Relaxed structures from a DFT study of the gas-phase addition WO2Cl2 + NH3 → W(NH2O)(OH)Cl2

They can include metastable forms and fragments. Learned potentials proposed many of the starting structures.

A free molecule (2 Cl, 3 H, 1 N, 2 O and 1 W atoms, triplet), relaxed in ωB97X-D3(BJ):
9
pbc="F F F"
W -0.151 -0.578 -0.263
Cl -0.342 -2.197 1.342
Cl -0.736 -1.903 -2.079
N -0.243 1.134 1.069
H -0.672 1.111 1.99
H 0.263 2.001 0.91
O -1.238 0.971 0.071
O 1.488 -0.088 -1.076
H 1.633 -0.452 -1.963

A free molecule (2 Cl, 3 H, 1 N, 2 O and 1 W atoms, singlet), relaxed in ωB97X-D3(BJ):
9
pbc="F F F"
W 0.469 -0.231 0.408
Cl -0.488 -0.811 2.403
Cl 2.644 -0.807 0.965
N -1.389 -0.146 -0.705
H -2.238 -0.626 -0.421
H -1.554 0.494 -1.478
O -0.4 -1.092 -1.072
O 1.003 1.519 -0.088
H 1.952 1.701 -0.012

An intermediate (2 Cl, 3 H, 1 N, 2 O and 1 W atoms, singlet), relaxed in ωB97X-D3(BJ):
9
pbc="F F F"
W -0.224 -0.726 -1.159
Cl 1.056 -2.388 -1.987
Cl -2.43 -1.434 -1.014
O -0.787 0.075 0.669
O 0.457 0.79 -1.524
N 0.279 0.791 1.174
H 1.069 0.159 1.365
H -0.014 1.275 2.027
H 0.595 1.458 0.45
